Relaxed structures: InAs/InAs0.75Sb0.25 on InAs(001)

Each layer is strained to the substrate's lattice, and an alloy is one quasirandom cell.

A superlattice of the two layers (As42In48Sb6), relaxed in r2SCAN:
96
Lattice="8.6069 0 0 0 8.6069 0 0 0 37.1997" pbc="T T T"
In 0.024 0.005 0.732
In 8.602 4.296 0.691
In 4.282 0.083 0.827
In 4.311 4.21 0.782
As 2.127 0.018 2.318
As 6.481 0.017 2.275
As 2.13 4.283 2.261
As 6.481 4.282 2.27
In 2.127 2.166 3.831
In 6.484 2.15 3.818
In 2.151 6.439 3.788
In 6.458 6.453 3.776
As 4.308 2.154 5.314
As 8.605 6.45 5.313
As 4.307 6.45 5.306
As 8.605 2.154 5.367
In 4.307 4.304 6.84
In 4.305 8.604 6.834
In 8.606 4.317 6.86
In 0.001 8.592 6.855
As 2.158 4.306 8.368
As 6.451 4.307 8.369
As 2.158 8.602 8.369
As 6.451 8.603 8.369
In 2.153 2.152 9.889
In 6.455 2.154 9.887
In 2.155 6.454 9.894
In 6.454 6.452 9.892
As 4.306 2.157 11.413
As 8.606 2.157 11.412
As 4.306 6.449 11.412
As 8.606 6.45 11.413
In 8.596 -0.001 12.926
In 0.003 4.304 12.947
In 4.301 4.306 12.943
In 4.316 8.603 12.92
As 2.156 8.601 14.419
As 2.156 4.309 14.476
As 6.452 4.309 14.468
As 6.452 8.602 14.46
In 2.169 2.124 15.955
In 6.441 2.15 15.978
In 2.151 6.484 15.977
In 6.455 6.457 15.999
As 0.011 2.125 17.456
As 4.295 2.129 17.513
As 0.009 6.481 17.513
As 4.293 6.482 17.518
In 0.068 4.275 18.952
In 4.228 4.305 18.997
In 4.316 0.002 19.09
In 8.595 0.03 19.05
As 2.133 0.025 20.574
As 6.476 0.034 20.633
As 2.128 4.276 20.567
Sb 6.472 4.285 20.628
In 2.077 6.453 22.042
In 2.146 2.149 22.143
In 6.563 6.552 22.215
In 6.456 2.073 22.309
Sb 4.258 6.466 23.748
As 0.057 2.139 23.76
As 4.243 2.136 23.757
As 0.078 6.469 23.752
In 0.103 0 25.299
In 0.088 4.304 25.282
In 4.193 0.085 25.387
In 4.21 4.214 25.368
As 2.124 0.013 26.966
Sb 6.472 0.013 26.965
As 2.127 4.292 26.961
Sb 6.473 4.291 26.968
In 2.138 2.142 28.502
In 2.148 6.468 28.487
In 6.463 2.151 28.715
In 6.45 6.456 28.696
As 0.065 2.133 30.119
As 4.237 2.134 30.124
As 0.06 6.476 30.123
As 4.236 6.475 30.124
In 0.108 4.292 31.598
In 4.185 4.306 31.621
In 0.031 0.017 31.679
In 4.271 0 31.7
As 6.469 0.03 33.193
Sb 6.464 4.289 33.205
As 2.137 0.018 33.252
As 2.132 4.28 33.254
In 2.072 6.454 34.735
In 2.148 2.144 34.821
In 6.554 6.558 34.786
In 6.452 2.065 34.871
As 0.01 2.131 36.376
As 4.288 2.126 36.383
As 0.022 6.474 36.382
Sb 4.298 6.471 36.383
